Relaxed crystal structures

Y36NbW5O72 (P-1), relaxed in r2SCAN:
{"group": "P-1", "cell": {"a": 11.694, "b": 11.695, "c": 13.5, "alpha": 79.44, "beta": 65.13, "gamma": 66.79}, "sites": [["Y", "2i", 0.0019, 0.6938, 0.0816], ["Y", "2i", 0.0327, 0.6421, 0.8182], ["Y", "2i", 0.0727, 0.932, 0.6935], ["Y", "2i", 0.0927, 0.2358, 0.6406], ["Y", "2i", 0.1347, 0.5236, 0.5143], ["Y", "2i", 0.1635, 0.4773, 0.2516], ["Y", "2i", 0.1701, 0.8563, 0.4153], ["Y", "2i", 0.1977, 0.8113, 0.1501], ["Y", "2i", 0.2378, 0.0966, 0.0258], ["Y", "2i", 0.2584, 0.4031, 0.9751], ["Y", "2i", 0.2989, 0.6912, 0.8496], ["Y", "2i", 0.3304, 0.6441, 0.5845], ["Y", "2i", 0.3348, 0.0238, 0.7504], ["Y", "2i", 0.366, 0.9766, 0.4857], ["Y", "2i", 0.4082, 0.2643, 0.3584], ["Y", "2i", 0.4262, 0.5688, 0.3074], ["Y", "2i", 0.468, 0.8566, 0.1809], ["Y", "2i", 0.4983, 0.8099, 0.9177], ["Nb", "1a", 0, 0, 0], ["W", "1e", 0.5, 0.5, 0], ["W", "2i", 0.1668, 0.1668, 0.3333], ["W", "2i", 0.3334, 0.3336, 0.6664], ["O", "2i", 0.0095, 0.5774, 0.411], ["O", "2i", 0.026, 0.1002, 0.4203], ["O", "2i", 0.0426, 0.3376, 0.3482], ["O", "2i", 0.0465, 0.869, 0.3265], ["O", "2i", 0.0469, 0.0087, 0.125], ["O", "2i", 0.077, 0.4863, 0.1307], ["O", "2i", 0.0891, 0.681, 0.2041], ["O", "2i", 0.1195, 0.2977, 0.0087], ["O", "2i", 0.1272, 0.1607, 0.2102], ["O", "2i", 0.1284, 0.8231, 0.9894], ["O", "2i", 0.1429, 0.0736, 0.9108], ["O", "2i", 0.156, 0.5887, 0.9222], ["O", "2i", 0.1759, 0.7443, 0.7439], ["O", "2i", 0.1918, 0.2692, 0.7527], ["O", "2i", 0.2081, 0.1746, 0.4564], ["O", "2i", 0.2096, 0.5048, 0.6794], ["O", "2i", 0.2135, 0.037, 0.6588], ["O", "2i", 0.2441, 0.6523, 0.4633], ["O", "2i", 0.2564, 0.848, 0.5364], ["O", "2i", 0.2867, 0.4634, 0.3412], ["O", "2i", 0.2909, 0.9962, 0.3194], ["O", "2i", 0.2937, 0.3257, 0.5427], ["O", "2i", 0.3077, 0.2339, 0.2464], ["O", "2i", 0.3237, 0.7561, 0.256], ["O", "2i", 0.3449, 0.9104, 0.0768], ["O", "2i", 0.3583, 0.4345, 0.0878], ["O", "2i", 0.3736, 0.3419, 0.7896], ["O", "2i", 0.378, 0.6706, 0.0145], ["O", "2i", 0.3793, 0.2041, 0.9918], ["O", "2i", 0.4103, 0.8189, 0.7974], ["O", "2i", 0.4242, 0.0136, 0.8698], ["O", "2i", 0.4528, 0.6301, 0.6748], ["O", "2i", 0.457, 0.1629, 0.6531], ["O", "2i", 0.4577, 0.4931, 0.8774], ["O", "2i", 0.4747, 0.4001, 0.5794], ["O", "2i", 0.4899, 0.9225, 0.5896]]}

Y36W5SbO72 (P-1), relaxed in r2SCAN:
{"group": "P-1", "cell": {"a": 11.697, "b": 11.699, "c": 13.501, "alpha": 79.45, "beta": 65.12, "gamma": 66.78}, "sites": [["Y", "2i", 0.0021, 0.6898, 0.0822], ["Y", "2i", 0.0317, 0.6436, 0.8189], ["Y", "2i", 0.0737, 0.9314, 0.6925], ["Y", "2i", 0.0918, 0.2358, 0.6415], ["Y", "2i", 0.1339, 0.5235, 0.5144], ["Y", "2i", 0.1657, 0.4763, 0.2495], ["Y", "2i", 0.1697, 0.8559, 0.4154], ["Y", "2i", 0.2014, 0.8082, 0.1505], ["Y", "2i", 0.2413, 0.0967, 0.025], ["Y", "2i", 0.2617, 0.4033, 0.9737], ["Y", "2i", 0.3016, 0.6895, 0.8497], ["Y", "2i", 0.3298, 0.6438, 0.5846], ["Y", "2i", 0.3364, 0.0231, 0.7483], ["Y", "2i", 0.3653, 0.9765, 0.4856], ["Y", "2i", 0.4075, 0.2642, 0.3592], ["Y", "2i", 0.4271, 0.568, 0.3063], ["Y", "2i", 0.4674, 0.8576, 0.1816], ["Y", "2i", 0.4986, 0.8069, 0.9179], ["W", "1a", 0, 0, 0], ["W", "2i", 0.1665, 0.1663, 0.3336], ["W", "2i", 0.3332, 0.3333, 0.6665], ["Sb", "1e", 0.5, 0.5, 0], ["O", "2i", 0.0102, 0.5774, 0.4104], ["O", "2i", 0.0254, 0.0999, 0.4206], ["O", "2i", 0.0424, 0.0069, 0.1225], ["O", "2i", 0.0431, 0.337, 0.3468], ["O", "2i", 0.0472, 0.8697, 0.3252], ["O", "2i", 0.0763, 0.4861, 0.1301], ["O", "2i", 0.0895, 0.6811, 0.2029], ["O", "2i", 0.1204, 0.2955, 0.0082], ["O", "2i", 0.1222, 0.8295, 0.9854], ["O", "2i", 0.1267, 0.1578, 0.2104], ["O", "2i", 0.1415, 0.0655, 0.9121], ["O", "2i", 0.155, 0.5895, 0.9228], ["O", "2i", 0.1758, 0.7441, 0.7436], ["O", "2i", 0.1923, 0.2663, 0.7536], ["O", "2i", 0.2064, 0.1743, 0.4571], ["O", "2i", 0.209, 0.5038, 0.6805], ["O", "2i", 0.2133, 0.0368, 0.6587], ["O", "2i", 0.2435, 0.6521, 0.4636], ["O", "2i", 0.256, 0.8478, 0.5366], ["O", "2i", 0.2865, 0.463, 0.3415], ["O", "2i", 0.2906, 0.9952, 0.3204], ["O", "2i", 0.292, 0.3254, 0.5435], ["O", "2i", 0.308, 0.2311, 0.2472], ["O", "2i", 0.3239, 0.7559, 0.2563], ["O", "2i", 0.3441, 0.911, 0.0775], ["O", "2i", 0.358, 0.4257, 0.0892], ["O", "2i", 0.3713, 0.6765, 0.01], ["O", "2i", 0.3728, 0.3397, 0.7897], ["O", "2i", 0.38, 0.2021, 0.9916], ["O", "2i", 0.4105, 0.8196, 0.7959], ["O", "2i", 0.4227, 0.0143, 0.8691], ["O", "2i", 0.4526, 0.4907, 0.8755], ["O", "2i", 0.4532, 0.6309, 0.6737], ["O", "2i", 0.4574, 0.1626, 0.6518], ["O", "2i", 0.474, 0.3999, 0.5797], ["O", "2i", 0.4905, 0.9226, 0.589]]}

Y36CrW5O72 (P-1), relaxed in r2SCAN:
{"group": "P-1", "cell": {"a": 11.672, "b": 11.672, "c": 13.481, "alpha": 65.2, "beta": 79.4, "gamma": 66.81}, "sites": [["Y", "2i", 0.0226, 0.3346, 0.7495], ["Y", "2i", 0.0236, 0.6341, 0.5145], ["Y", "2i", 0.0697, 0.9251, 0.3069], ["Y", "2i", 0.0976, 0.2379, 0.0249], ["Y", "2i", 0.1432, 0.5319, 0.8198], ["Y", "2i", 0.144, 0.8297, 0.5854], ["Y", "2i", 0.1876, 0.8022, 0.8497], ["Y", "2i", 0.1885, 0.503, 0.0819], ["Y", "2i", 0.235, 0.0916, 0.6418], ["Y", "2i", 0.2642, 0.4076, 0.3584], ["Y", "2i", 0.3065, 0.9966, 0.9187], ["Y", "2i", 0.3081, 0.6997, 0.1522], ["Y", "2i", 0.3564, 0.6697, 0.4154], ["Y", "2i", 0.3577, 0.967, 0.1804], ["Y", "2i", 0.4026, 0.2579, 0.9752], ["Y", "2i", 0.4312, 0.5749, 0.6923], ["Y", "2i", 0.4769, 0.8657, 0.4857], ["Y", "2i", 0.478, 0.163, 0.251], ["Cr", "1a", 0, 0, 0], ["W", "1e", 0.5, 0.5, 0], ["W", "2i", 0.1666, 0.1661, 0.3332], ["W", "2i", 0.3327, 0.3333, 0.6669], ["O", "2i", 0.0041, 0.7092, 0.6812], ["O", "2i", 0.0093, 0.0377, 0.1188], ["O", "2i", 0.0158, 0.4205, 0.87], ["O", "2i", 0.0365, 0.2134, 0.6583], ["O", "2i", 0.0645, 0.1352, 0.9147], ["O", "2i", 0.0771, 0.5104, 0.4101], ["O", "2i", 0.0882, 0.6569, 0.9231], ["O", "2i", 0.1004, 0.0254, 0.4211], ["O", "2i", 0.1284, 0.9525, 0.6763], ["O", "2i", 0.1521, 0.7441, 0.4635], ["O", "2i", 0.1581, 0.1241, 0.2104], ["O", "2i", 0.1624, 0.4577, 0.6529], ["O", "2i", 0.1636, 0.8787, 0.0146], ["O", "2i", 0.1746, 0.207, 0.4563], ["O", "2i", 0.181, 0.5889, 0.2032], ["O", "2i", 0.2033, 0.3792, 0.9926], ["O", "2i", 0.2328, 0.3073, 0.2455], ["O", "2i", 0.2442, 0.6763, 0.7448], ["O", "2i", 0.2567, 0.8229, 0.2563], ["O", "2i", 0.2648, 0.1927, 0.7545], ["O", "2i", 0.297, 0.119, 0.0078], ["O", "2i", 0.3179, 0.91, 0.7973], ["O", "2i", 0.3247, 0.2924, 0.5438], ["O", "2i", 0.3287, 0.6246, 0.9867], ["O", "2i", 0.3376, 0.0425, 0.3466], ["O", "2i", 0.3414, 0.3731, 0.7903], ["O", "2i", 0.3481, 0.7561, 0.5366], ["O", "2i", 0.3698, 0.547, 0.325], ["O", "2i", 0.3996, 0.4741, 0.5795], ["O", "2i", 0.4092, 0.8428, 0.0763], ["O", "2i", 0.4221, 0.9902, 0.5896], ["O", "2i", 0.4336, 0.3589, 0.0873], ["O", "2i", 0.4629, 0.2861, 0.3414], ["O", "2i", 0.4869, 0.076, 0.1301], ["O", "2i", 0.4918, 0.4597, 0.8769], ["O", "2i", 0.4965, 0.7911, 0.3194]]}

Y36TaW5O72 (P-1), relaxed in r2SCAN:
{"group": "P-1", "cell": {"a": 11.695, "b": 11.696, "c": 13.5, "alpha": 79.44, "beta": 65.13, "gamma": 66.79}, "sites": [["Y", "2i", 0.0019, 0.6936, 0.0816], ["Y", "2i", 0.0327, 0.6421, 0.8182], ["Y", "2i", 0.0727, 0.9321, 0.6936], ["Y", "2i", 0.0927, 0.2358, 0.6406], ["Y", "2i", 0.1347, 0.5236, 0.5143], ["Y", "2i", 0.1635, 0.4772, 0.2516], ["Y", "2i", 0.1701, 0.8563, 0.4154], ["Y", "2i", 0.1977, 0.8112, 0.1502], ["Y", "2i", 0.238, 0.0966, 0.0258], ["Y", "2i", 0.2584, 0.403, 0.975], ["Y", "2i", 0.2988, 0.6913, 0.8496], ["Y", "2i", 0.3304, 0.6441, 0.5846], ["Y", "2i", 0.3347, 0.0238, 0.7504], ["Y", "2i", 0.366, 0.9766, 0.4857], ["Y", "2i", 0.4082, 0.2643, 0.3584], ["Y", "2i", 0.4262, 0.5688, 0.3074], ["Y", "2i", 0.468, 0.8566, 0.1809], ["Y", "2i", 0.4983, 0.8099, 0.9177], ["Ta", "1a", 0, 0, 0], ["W", "1e", 0.5, 0.5, 0], ["W", "2i", 0.1668, 0.1668, 0.3333], ["W", "2i", 0.3334, 0.3336, 0.6664], ["O", "2i", 0.0095, 0.5774, 0.411], ["O", "2i", 0.026, 0.1002, 0.4203], ["O", "2i", 0.0425, 0.3376, 0.3481], ["O", "2i", 0.0465, 0.0086, 0.1251], ["O", "2i", 0.0465, 0.869, 0.3266], ["O", "2i", 0.0771, 0.4862, 0.1307], ["O", "2i", 0.0891, 0.6809, 0.2041], ["O", "2i", 0.1195, 0.2976, 0.0087], ["O", "2i", 0.1272, 0.1606, 0.2102], ["O", "2i", 0.1282, 0.8233, 0.9891], ["O", "2i", 0.143, 0.073, 0.9108], ["O", "2i", 0.156, 0.5886, 0.9222], ["O", "2i", 0.176, 0.7443, 0.7439], ["O", "2i", 0.1918, 0.2692, 0.7528], ["O", "2i", 0.2081, 0.1746, 0.4564], ["O", "2i", 0.2096, 0.5048, 0.6794], ["O", "2i", 0.2135, 0.037, 0.6588], ["O", "2i", 0.2441, 0.6523, 0.4633], ["O", "2i", 0.2564, 0.8479, 0.5364], ["O", "2i", 0.2867, 0.4634, 0.3412], ["O", "2i", 0.2909, 0.9962, 0.3194], ["O", "2i", 0.2937, 0.3257, 0.5428], ["O", "2i", 0.3077, 0.2339, 0.2464], ["O", "2i", 0.3237, 0.7561, 0.2561], ["O", "2i", 0.3448, 0.9104, 0.0769], ["O", "2i", 0.3584, 0.4344, 0.0878], ["O", "2i", 0.3736, 0.3419, 0.7896], ["O", "2i", 0.3779, 0.6706, 0.0146], ["O", "2i", 0.3793, 0.2041, 0.9918], ["O", "2i", 0.4103, 0.8189, 0.7974], ["O", "2i", 0.4243, 0.0136, 0.8698], ["O", "2i", 0.4528, 0.6302, 0.6748], ["O", "2i", 0.457, 0.1629, 0.6531], ["O", "2i", 0.4577, 0.4931, 0.8774], ["O", "2i", 0.4746, 0.4001, 0.5794], ["O", "2i", 0.4899, 0.9225, 0.5896]]}

Y36W5TeO72 (P-1), relaxed in r2SCAN:
{"group": "P-1", "cell": {"a": 11.697, "b": 11.697, "c": 13.503, "alpha": 79.42, "beta": 65.15, "gamma": 66.79}, "sites": [["Y", "2i", 0.0039, 0.6887, 0.0819], ["Y", "2i", 0.0321, 0.6434, 0.8191], ["Y", "2i", 0.0747, 0.9314, 0.6916], ["Y", "2i", 0.0921, 0.2355, 0.6415], ["Y", "2i", 0.134, 0.5236, 0.5143], ["Y", "2i", 0.1634, 0.4776, 0.2516], ["Y", "2i", 0.17, 0.856, 0.4154], ["Y", "2i", 0.1991, 0.8096, 0.1529], ["Y", "2i", 0.2412, 0.0976, 0.0249], ["Y", "2i", 0.2585, 0.4018, 0.974], ["Y", "2i", 0.2998, 0.6912, 0.8475], ["Y", "2i", 0.3298, 0.6441, 0.5848], ["Y", "2i", 0.3367, 0.0228, 0.7485], ["Y", "2i", 0.3659, 0.9766, 0.4858], ["Y", "2i", 0.4084, 0.2647, 0.3581], ["Y", "2i", 0.4249, 0.5691, 0.3084], ["Y", "2i", 0.4675, 0.8566, 0.1804], ["Y", "2i", 0.4975, 0.8112, 0.9173], ["W", "1a", 0, 0, 0], ["W", "2i", 0.1667, 0.1665, 0.3334], ["W", "2i", 0.3334, 0.3333, 0.6664], ["Te", "1e", 0.5, 0.5, 0], ["O", "2i", 0.0097, 0.5775, 0.4104], ["O", "2i", 0.0257, 0.1003, 0.4206], ["O", "2i", 0.0406, 0.0078, 0.1231], ["O", "2i", 0.0428, 0.3373, 0.3473], ["O", "2i", 0.0471, 0.8701, 0.3254], ["O", "2i", 0.0781, 0.4847, 0.1302], ["O", "2i", 0.0892, 0.6814, 0.2033], ["O", "2i", 0.1193, 0.2959, 0.008], ["O", "2i", 0.1238, 0.8293, 0.9862], ["O", "2i", 0.1266, 0.1586, 0.2101], ["O", "2i", 0.1411, 0.0659, 0.9126], ["O", "2i", 0.1567, 0.589, 0.9225], ["O", "2i", 0.1757, 0.7445, 0.7434], ["O", "2i", 0.1922, 0.2674, 0.754], ["O", "2i", 0.2071, 0.1744, 0.4565], ["O", "2i", 0.2094, 0.504, 0.6806], ["O", "2i", 0.2137, 0.037, 0.6586], ["O", "2i", 0.2438, 0.652, 0.4638], ["O", "2i", 0.2563, 0.8482, 0.5362], ["O", "2i", 0.2861, 0.4633, 0.3417], ["O", "2i", 0.2908, 0.996, 0.3192], ["O", "2i", 0.2928, 0.3255, 0.5434], ["O", "2i", 0.3076, 0.2332, 0.2462], ["O", "2i", 0.3233, 0.756, 0.2566], ["O", "2i", 0.343, 0.9103, 0.0767], ["O", "2i", 0.3605, 0.4308, 0.0877], ["O", "2i", 0.3742, 0.3412, 0.7895], ["O", "2i", 0.3746, 0.6711, 0.0123], ["O", "2i", 0.38, 0.2031, 0.9923], ["O", "2i", 0.4101, 0.8191, 0.7969], ["O", "2i", 0.4228, 0.0153, 0.8693], ["O", "2i", 0.4526, 0.6294, 0.6752], ["O", "2i", 0.4572, 0.1628, 0.6523], ["O", "2i", 0.4574, 0.4907, 0.8777], ["O", "2i", 0.4744, 0.3996, 0.5792], ["O", "2i", 0.4905, 0.9222, 0.5895]]}

Y36W5MoO72 (P-1), relaxed in r2SCAN:
{"group": "P-1", "cell": {"a": 11.691, "b": 11.691, "c": 13.498, "alpha": 79.42, "beta": 65.17, "gamma": 66.8}, "sites": [["Y", "2i", 0.0033, 0.6891, 0.082], ["Y", "2i", 0.0325, 0.6432, 0.8193], ["Y", "2i", 0.0748, 0.9312, 0.6918], ["Y", "2i", 0.0921, 0.2355, 0.6416], ["Y", "2i", 0.1341, 0.5235, 0.5141], ["Y", "2i", 0.1633, 0.4775, 0.2514], ["Y", "2i", 0.17, 0.856, 0.4153], ["Y", "2i", 0.1991, 0.8099, 0.1526], ["Y", "2i", 0.2415, 0.0978, 0.025], ["Y", "2i", 0.2591, 0.4021, 0.975], ["Y", "2i", 0.301, 0.6898, 0.8477], ["Y", "2i", 0.3299, 0.6441, 0.5848], ["Y", "2i", 0.3368, 0.0224, 0.7487], ["Y", "2i", 0.3659, 0.9766, 0.4859], ["Y", "2i", 0.4081, 0.2646, 0.3584], ["Y", "2i", 0.4253, 0.5689, 0.3083], ["Y", "2i", 0.4674, 0.8569, 0.1808], ["Y", "2i", 0.4966, 0.8103, 0.9181], ["W", "1a", 0, 0, 0], ["W", "2i", 0.1667, 0.1667, 0.3333], ["W", "2i", 0.3334, 0.3333, 0.6667], ["Mo", "1e", 0.5, 0.5, 0], ["O", "2i", 0.0097, 0.5776, 0.4104], ["O", "2i", 0.0256, 0.1004, 0.4206], ["O", "2i", 0.0405, 0.0078, 0.1232], ["O", "2i", 0.0427, 0.3374, 0.3474], ["O", "2i", 0.047, 0.8702, 0.3254], ["O", "2i", 0.0773, 0.4852, 0.1304], ["O", "2i", 0.0895, 0.6814, 0.203], ["O", "2i", 0.1198, 0.2965, 0.0079], ["O", "2i", 0.1239, 0.8292, 0.9861], ["O", "2i", 0.1262, 0.1588, 0.2101], ["O", "2i", 0.1411, 0.0662, 0.9127], ["O", "2i", 0.157, 0.5889, 0.923], ["O", "2i", 0.1763, 0.7443, 0.7439], ["O", "2i", 0.1923, 0.2671, 0.754], ["O", "2i", 0.2072, 0.1745, 0.4565], ["O", "2i", 0.2094, 0.504, 0.6807], ["O", "2i", 0.2138, 0.0369, 0.6587], ["O", "2i", 0.2438, 0.652, 0.4637], ["O", "2i", 0.2562, 0.8481, 0.5363], ["O", "2i", 0.2863, 0.4632, 0.3413], ["O", "2i", 0.2906, 0.996, 0.3194], ["O", "2i", 0.2928, 0.3255, 0.5435], ["O", "2i", 0.3077, 0.233, 0.2461], ["O", "2i", 0.3236, 0.7558, 0.2562], ["O", "2i", 0.3429, 0.9108, 0.0771], ["O", "2i", 0.3593, 0.4334, 0.0874], ["O", "2i", 0.374, 0.3411, 0.7898], ["O", "2i", 0.3758, 0.6705, 0.0139], ["O", "2i", 0.3805, 0.2035, 0.992], ["O", "2i", 0.4105, 0.8185, 0.7971], ["O", "2i", 0.4231, 0.0145, 0.8696], ["O", "2i", 0.4529, 0.6296, 0.6748], ["O", "2i", 0.4573, 0.1626, 0.6527], ["O", "2i", 0.4593, 0.4919, 0.8771], ["O", "2i", 0.4744, 0.3996, 0.5793], ["O", "2i", 0.4904, 0.9223, 0.5896]]}

Y36VW5O72 (P-1), relaxed in r2SCAN:
{"group": "P-1", "cell": {"a": 11.673, "b": 11.673, "c": 13.48, "alpha": 79.41, "beta": 65.18, "gamma": 66.8}, "sites": [["Y", "2i", 0.0022, 0.6974, 0.0809], ["Y", "2i", 0.033, 0.6414, 0.8188], ["Y", "2i", 0.073, 0.931, 0.695], ["Y", "2i", 0.0921, 0.2354, 0.641], ["Y", "2i", 0.1347, 0.5232, 0.5145], ["Y", "2i", 0.1632, 0.478, 0.251], ["Y", "2i", 0.1703, 0.8565, 0.4147], ["Y", "2i", 0.196, 0.8137, 0.1482], ["Y", "2i", 0.2346, 0.0961, 0.0256], ["Y", "2i", 0.2577, 0.4031, 0.9753], ["Y", "2i", 0.2986, 0.693, 0.8499], ["Y", "2i", 0.3306, 0.6436, 0.5846], ["Y", "2i", 0.3326, 0.0236, 0.7511], ["Y", "2i", 0.366, 0.9764, 0.4854], ["Y", "2i", 0.4076, 0.2639, 0.3583], ["Y", "2i", 0.426, 0.5689, 0.3069], ["Y", "2i", 0.4685, 0.8567, 0.1803], ["Y", "2i", 0.4985, 0.8105, 0.918], ["V", "1a", 0, 0, 0], ["W", "1e", 0.5, 0.5, 0], ["W", "2i", 0.1662, 0.1668, 0.3332], ["W", "2i", 0.3333, 0.3329, 0.6668], ["O", "2i", 0.0098, 0.5777, 0.4108], ["O", "2i", 0.0258, 0.1001, 0.4208], ["O", "2i", 0.0422, 0.01, 0.1204], ["O", "2i", 0.0423, 0.3378, 0.3473], ["O", "2i", 0.0471, 0.8706, 0.3246], ["O", "2i", 0.0762, 0.4875, 0.1302], ["O", "2i", 0.0895, 0.6817, 0.2034], ["O", "2i", 0.119, 0.2976, 0.0084], ["O", "2i", 0.1249, 0.1593, 0.2104], ["O", "2i", 0.1246, 0.8317, 0.9876], ["O", "2i", 0.137, 0.0692, 0.913], ["O", "2i", 0.1563, 0.5905, 0.9231], ["O", "2i", 0.177, 0.7431, 0.7438], ["O", "2i", 0.1924, 0.2663, 0.7536], ["O", "2i", 0.2078, 0.1748, 0.4562], ["O", "2i", 0.209, 0.5041, 0.6796], ["O", "2i", 0.2132, 0.0366, 0.6583], ["O", "2i", 0.2441, 0.6523, 0.463], ["O", "2i", 0.256, 0.8477, 0.5367], ["O", "2i", 0.2865, 0.4631, 0.3412], ["O", "2i", 0.2911, 0.9961, 0.319], ["O", "2i", 0.293, 0.3249, 0.5433], ["O", "2i", 0.3072, 0.2335, 0.2457], ["O", "2i", 0.3237, 0.7562, 0.2552], ["O", "2i", 0.3444, 0.9113, 0.0768], ["O", "2i", 0.3586, 0.4339, 0.0877], ["O", "2i", 0.373, 0.3421, 0.79], ["O", "2i", 0.3766, 0.6711, 0.0137], ["O", "2i", 0.3785, 0.2036, 0.9922], ["O", "2i", 0.4112, 0.8192, 0.797], ["O", "2i", 0.4215, 0.0147, 0.8703], ["O", "2i", 0.4529, 0.6305, 0.6752], ["O", "2i", 0.4575, 0.1626, 0.6533], ["O", "2i", 0.4584, 0.4925, 0.8773], ["O", "2i", 0.4742, 0.4001, 0.5796], ["O", "2i", 0.4892, 0.923, 0.59]]}

Y36W5SeO72 (P-1), relaxed in r2SCAN:
{"group": "P-1", "cell": {"a": 11.673, "b": 11.673, "c": 13.484, "alpha": 79.4, "beta": 65.21, "gamma": 66.82}, "sites": [["Y", "2i", 0.0035, 0.6881, 0.0817], ["Y", "2i", 0.0313, 0.6434, 0.8197], ["Y", "2i", 0.075, 0.9313, 0.6922], ["Y", "2i", 0.0928, 0.2358, 0.6415], ["Y", "2i", 0.134, 0.5236, 0.5148], ["Y", "2i", 0.1656, 0.4781, 0.2509], ["Y", "2i", 0.1698, 0.8565, 0.4154], ["Y", "2i", 0.1995, 0.8075, 0.1529], ["Y", "2i", 0.2418, 0.0971, 0.0247], ["Y", "2i", 0.2619, 0.4022, 0.9742], ["Y", "2i", 0.3012, 0.6887, 0.8497], ["Y", "2i", 0.3295, 0.644, 0.5856], ["Y", "2i", 0.3369, 0.0224, 0.749], ["Y", "2i", 0.3658, 0.977, 0.4856], ["Y", "2i", 0.4088, 0.265, 0.3578], ["Y", "2i", 0.4243, 0.57, 0.307], ["Y", "2i", 0.4671, 0.8574, 0.18], ["Y", "2i", 0.4973, 0.8072, 0.918], ["W", "1a", 0, 0, 0], ["W", "2i", 0.1667, 0.1673, 0.333], ["W", "2i", 0.3341, 0.3334, 0.6666], ["Se", "1e", 0.5, 0.5, 0], ["O", "2i", 0.0104, 0.5771, 0.4101], ["O", "2i", 0.0262, 0.1004, 0.4205], ["O", "2i", 0.0402, 0.0083, 0.1231], ["O", "2i", 0.0424, 0.3376, 0.3469], ["O", "2i", 0.047, 0.8697, 0.3251], ["O", "2i", 0.081, 0.4836, 0.1298], ["O", "2i", 0.0878, 0.6813, 0.2038], ["O", "2i", 0.1204, 0.2962, 0.0076], ["O", "2i", 0.125, 0.8286, 0.9871], ["O", "2i", 0.1274, 0.1584, 0.2097], ["O", "2i", 0.1409, 0.0663, 0.9126], ["O", "2i", 0.1567, 0.588, 0.9226], ["O", "2i", 0.1757, 0.7443, 0.7444], ["O", "2i", 0.1929, 0.2674, 0.7547], ["O", "2i", 0.208, 0.1754, 0.4559], ["O", "2i", 0.2092, 0.504, 0.6811], ["O", "2i", 0.2139, 0.0372, 0.6585], ["O", "2i", 0.2441, 0.6522, 0.4636], ["O", "2i", 0.2562, 0.8482, 0.5366], ["O", "2i", 0.2862, 0.4635, 0.3427], ["O", "2i", 0.2915, 0.9969, 0.319], ["O", "2i", 0.2932, 0.3252, 0.5438], ["O", "2i", 0.3071, 0.2363, 0.2453], ["O", "2i", 0.3223, 0.7573, 0.257], ["O", "2i", 0.3427, 0.9083, 0.0758], ["O", "2i", 0.3679, 0.4346, 0.0849], ["O", "2i", 0.3766, 0.3425, 0.7893], ["O", "2i", 0.3789, 0.6615, 0.0135], ["O", "2i", 0.3805, 0.2027, 0.9926], ["O", "2i", 0.4094, 0.8186, 0.7973], ["O", "2i", 0.4236, 0.0139, 0.8696], ["O", "2i", 0.4521, 0.6278, 0.6772], ["O", "2i", 0.4576, 0.1626, 0.6533], ["O", "2i", 0.4616, 0.4892, 0.8835], ["O", "2i", 0.4747, 0.3997, 0.5789], ["O", "2i", 0.4902, 0.922, 0.5896]]}

Y6WO12 (R-3), relaxed in HSEsol:
{"group": "R-3", "cell": {"a": 9.667, "c": 9.238}, "sites": [["Y", "18f", 0.0421, 0.2548, 0.6438], ["W", "3a", 0, 0, 0], ["O", "18f", 0.0322, 0.2237, 0.4005], ["O", "18f", 0.0379, 0.1828, 0.888]]}
